Relaxed crystal structures

MnIn2I4 (I-42m), relaxed in r2SCAN+U+rVV10:
{"group": "I-42m", "cell": {"a": 8.128, "c": 8.555}, "sites": [["Mn", "2a", 0, 0, 0], ["In", "4d", 0, 0.5, 0.25], ["I", "8i", 0.2426, 0.2426, 0.0158]]}

MnPtI4 (P42/mcm), relaxed in r2SCAN+U+rVV10:
{"group": "P4_2/mcm", "cell": {"a": 5.8, "c": 14.78}, "sites": [["Pt", "2a", 0, 0, 0], ["Mn", "2b", 0, 0, 0.25], ["I", "8o", 0.2344, 0.2344, 0.1218]]}

MnAlI3 (R-3), relaxed in r2SCAN+U+rVV10:
{"group": "R-3", "cell": {"a": 7.429, "c": 22.489}, "sites": [["Al", "6c", 0, 0, 0.3492], ["Mn", "6c", 0, 0, 0.1669], ["I", "18f", 0.3348, 0.0225, 0.2406]]}

AlI (Cmcm), no spin, relaxed in r2SCAN+U+rVV10:
{"group": "Cmcm", "cell": {"a": 4.768, "b": 11.555, "c": 4.287}, "sites": [["Al", "4c", 0, 0.4149, 0.25], ["I", "4c", 0, 0.1501, 0.25]]}

Mn3AlI7 (R-3), relaxed in r2SCAN+U+rVV10:
{"group": "R-3", "cell": {"a": 11.057, "c": 23.263}, "sites": [["Al", "6c", 0, 0, 0.1434], ["Mn", "18f", 0.1441, 0.4278, -0.0001], ["I", "18f", 0.2018, 0.2508, 0.0732], ["I", "18f", 0.473, 0.0935, 0.0713], ["I", "6c", 0, 0, 0.4038]]}

Mn7Pt2I14 (P-3), relaxed in r2SCAN+U+rVV10:
{"group": "P-3", "cell": {"a": 11.037, "c": 7.111}, "sites": [["Mn", "1a", 0, 0, 0], ["Mn", "6g", 0.1314, 0.4177, 0.021], ["Pt", "2d", "1/3", "2/3", 0.9297], ["I", "6g", 0.1937, 0.2357, 0.2353], ["I", "6g", 0.4726, 0.0883, 0.2575], ["I", "2d", "1/3", "2/3", 0.2988]]}

Mn13Si2I24 (P-3), relaxed in r2SCAN+U+rVV10:
{"group": "P-3", "cell": {"a": 14.784, "c": 6.814}, "sites": [["Mn", "1a", 0, 0, 0], ["Mn", "6g", 0.2338, 0.925, -0.0025], ["Mn", "6g", 0.3833, 0.5448, -0.0014], ["Si", "2d", "1/3", "2/3", 0.1876], ["I", "6g", 0.1806, 0.0528, 0.2455], ["I", "6g", 0.2567, 0.3642, 0.2432], ["I", "6g", 0.4109, 0.972, 0.2419], ["I", "6g", 0.4876, 0.2818, 0.2537]]}

Mn13Ge2I24 (P-3), relaxed in r2SCAN+U+rVV10:
{"group": "P-3", "cell": {"a": 14.799, "c": 6.809}, "sites": [["Mn", "1a", 0, 0, 0], ["Mn", "6g", 0.2334, 0.9247, -0.0023], ["Mn", "6g", 0.3836, 0.5436, -0.0023], ["Ge", "2d", "1/3", "2/3", 0.1972], ["I", "6g", 0.1805, 0.0526, 0.2455], ["I", "6g", 0.2569, 0.3638, 0.2433], ["I", "6g", 0.4104, 0.9716, 0.2427], ["I", "6g", 0.4879, 0.2818, 0.2525]]}

Mn13Ge2I24 (P-3), relaxed in r2SCANh:
{"group": "P-3", "cell": {"a": 14.855, "c": 7.117}, "sites": [["Mn", "1a", 0, 0, 0], ["Mn", "6g", 0.2334, 0.925, -0.0015], ["Mn", "6g", 0.3838, 0.5439, -0.0054], ["Ge", "2d", "1/3", "2/3", 0.1799], ["I", "6g", 0.1804, 0.0527, 0.2341], ["I", "6g", 0.2571, 0.3643, 0.2305], ["I", "6g", 0.4101, 0.9701, 0.2313], ["I", "6g", 0.4869, 0.2813, 0.2422]]}

Mn13Ge2I24 (P-31c), relaxed in r2SCAN+U+rVV10:
{"group": "P-31c", "cell": {"a": 14.859, "c": 13.667}, "sites": [["Mn", "2b", 0, 0, 0], ["Mn", "12i", 0.2344, 0.9241, 0.0034], ["Mn", "12i", 0.3826, 0.5468, 0.0301], ["Ge", "4f", "1/3", "2/3", 0.1631], ["I", "12i", 0.1816, 0.0513, 0.1187], ["I", "12i", 0.2549, 0.3558, 0.1282], ["I", "12i", 0.4155, 0.9831, 0.1226], ["I", "12i", 0.4949, 0.2842, 0.1045]]}

Mn13Ge2I24 (P1), relaxed in r2SCAN+U+rVV10:
{"group": "P1", "cell": {"a": 13.688, "b": 14.797, "c": 14.873, "alpha": 119.56, "beta": 90.15, "gamma": 90.1}, "sites": [["Mn", "1a", 0, 0, 0], ["Mn", "1a", 0.0004, 0.073, 0.3086], ["Mn", "1a", 0.0014, 0.6162, 0.4737], ["Mn", "1a", 0.0017, 0.379, 0.5377], ["Mn", "1a", 0.0026, 0.1473, 0.6168], ["Mn", "1a", 0.004, 0.9196, 0.705], ["Mn", "1a", 0.0065, 0.5355, 0.163], ["Mn", "1a", 0.0067, 0.7733, 0.0812], ["Mn", "1a", 0.0141, 0.8525, 0.4036], ["Mn", "1a", 0.0185, 0.4428, 0.8269], ["Mn", "1a", 0.4975, 0.7652, 0.0795], ["Mn", "1a", 0.4983, 0.5356, 0.1562], ["Mn", "1a", 0.4989, 0.458, 0.8493], ["Mn", "1a", 0.5006, 0.6888, 0.7723], ["Mn", "1a", 0.5007, 0.8426, 0.3867], ["Mn", "1a", 0.5014, 0.996, 0.0019], ["Mn", "1a", 0.5021, 0.0729, 0.31], ["Mn", "1a", 0.502, 0.2283, 0.9266], ["Mn", "1a", 0.5021, 0.3046, 0.2329], ["Mn", "1a", 0.503, 0.3815, 0.5413], ["Mn", "1a", 0.5025, 0.6121, 0.464], ["Mn", "1a", 0.5026, 0.9192, 0.6954], ["Mn", "1a", 0.5036, 0.1508, 0.6187], ["Mn", "1a", 0.9799, 0.2733, 0.935], ["Mn", "1a", 0.985, 0.6742, 0.7993], ["Mn", "1a", 0.9982, 0.3071, 0.2319], ["Ge", "1a", 0.0609, 0.581, 0.0203], ["Ge", "1a", 0.8871, 0.6542, 0.1219], ["Ge", "1a", 0.896, 0.464, 0.978], ["Ge", "1a", 0.8968, 0.6045, 0.9301], ["I", "1a", 0.1207, 0.1258, 0.1817], ["I", "1a", 0.1206, 0.74, 0.6477], ["I", "1a", 0.122, 0.049, 0.8779], ["I", "1a", 0.1217, 0.3572, 0.1024], ["I", "1a", 0.1217, 0.4329, 0.4108], ["I", "1a", 0.122, 0.668, 0.3395], ["I", "1a", 0.1223, 0.8146, 0.9505], ["I", "1a", 0.1223, 0.8929, 0.2621], ["I", "1a", 0.1237, 0.1996, 0.488], ["I", "1a", 0.1288, 0.2725, 0.7965], ["I", "1a", 0.1291, 0.5092, 0.7138], ["I", "1a", 0.1295, 0.9752, 0.5761], ["I", "1a", 0.3753, 0.7145, 0.2079], ["I", "1a", 0.3764, 0.4063, 0.9767], ["I", "1a", 0.3758, 0.6367, 0.8994], ["I", "1a", 0.3779, 0.9458, 0.131], ["I", "1a", 0.3793, 0.176, 0.0539], ["I", "1a", 0.3786, 0.4835, 0.285], ["I", "1a", 0.3791, 0.8679, 0.8228], ["I", "1a", 0.3799, 0.0224, 0.4388], ["I", "1a", 0.3804, 0.253, 0.3616], ["I", "1a", 0.3798, 0.3285, 0.6681], ["I", "1a", 0.3801, 0.5602, 0.5914], ["I", "1a", 0.3799, 0.7912, 0.5157], ["I", "1a", 0.3813, 0.0991, 0.7467], ["I", "1a", 0.6187, 0.587, 0.0287], ["I", "1a", 0.6224, 0.8159, 0.952], ["I", "1a", 0.6233, 0.6638, 0.3348], ["I", "1a", 0.623, 0.8926, 0.2579], ["I", "1a", 0.6244, 0.0481, 0.8751], ["I", "1a", 0.6238, 0.1247, 0.1816], ["I", "1a", 0.6235, 0.3578, 0.1054], ["I", "1a", 0.6236, 0.5099, 0.7225], ["I", "1a", 0.6244, 0.7401, 0.644], ["I", "1a", 0.6243, 0.9711, 0.567], ["I", "1a", 0.6249, 0.2013, 0.4896], ["I", "1a", 0.6248, 0.2809, 0.7996], ["I", "1a", 0.6247, 0.433, 0.4129], ["I", "1a", 0.8774, 0.8603, 0.8272], ["I", "1a", 0.8782, 0.1869, 0.0508], ["I", "1a", 0.8779, 0.2523, 0.359], ["I", "1a", 0.8789, 0.4906, 0.2886], ["I", "1a", 0.8788, 0.5608, 0.6024], ["I", "1a", 0.8787, 0.9444, 0.1292], ["I", "1a", 0.8808, 0.0132, 0.4331], ["I", "1a", 0.8813, 0.3226, 0.662], ["I", "1a", 0.8808, 0.7952, 0.5172], ["I", "1a", 0.8817, 0.1055, 0.7519]]}

Mn13Ge2I24 (P-1), relaxed in r2SCAN+U+rVV10:
{"group": "P-1", "cell": {"a": 14.839, "b": 15.061, "c": 6.878, "alpha": 92.2, "beta": 89.35, "gamma": 120.11}, "sites": [["Mn", "1a", 0, 0, 0], ["Mn", "2i", 0.2274, 0.9208, 0.0043], ["Mn", "2i", 0.0839, 0.3086, 0.0131], ["Mn", "2i", 0.69, 0.7702, -0.0324], ["Mn", "2i", 0.3966, 0.5683, -0.0687], ["Mn", "2i", 0.4625, 0.8492, -0.0214], ["Mn", "2i", 0.1528, 0.6159, -0.009], ["Ge", "2i", 0.5629, 0.5778, 0.0923], ["I", "2i", 0.1752, 0.0481, 0.2538], ["I", "2i", 0.9495, 0.1312, 0.2453], ["I", "2i", 0.8661, 0.8207, 0.2303], ["I", "2i", 0.2586, 0.3594, 0.2627], ["I", "2i", 0.6413, 0.8986, 0.2212], ["I", "2i", 0.0998, 0.7434, 0.2363], ["I", "2i", 0.4087, 0.9699, 0.2443], ["I", "2i", 0.0312, 0.4422, 0.2432], ["I", "2i", 0.481, 0.2657, 0.3004], ["I", "2i", 0.7219, 0.2084, 0.2519], ["I", "2i", 0.7974, 0.5178, 0.2518], ["I", "2i", 0.3406, 0.6703, 0.2177]]}
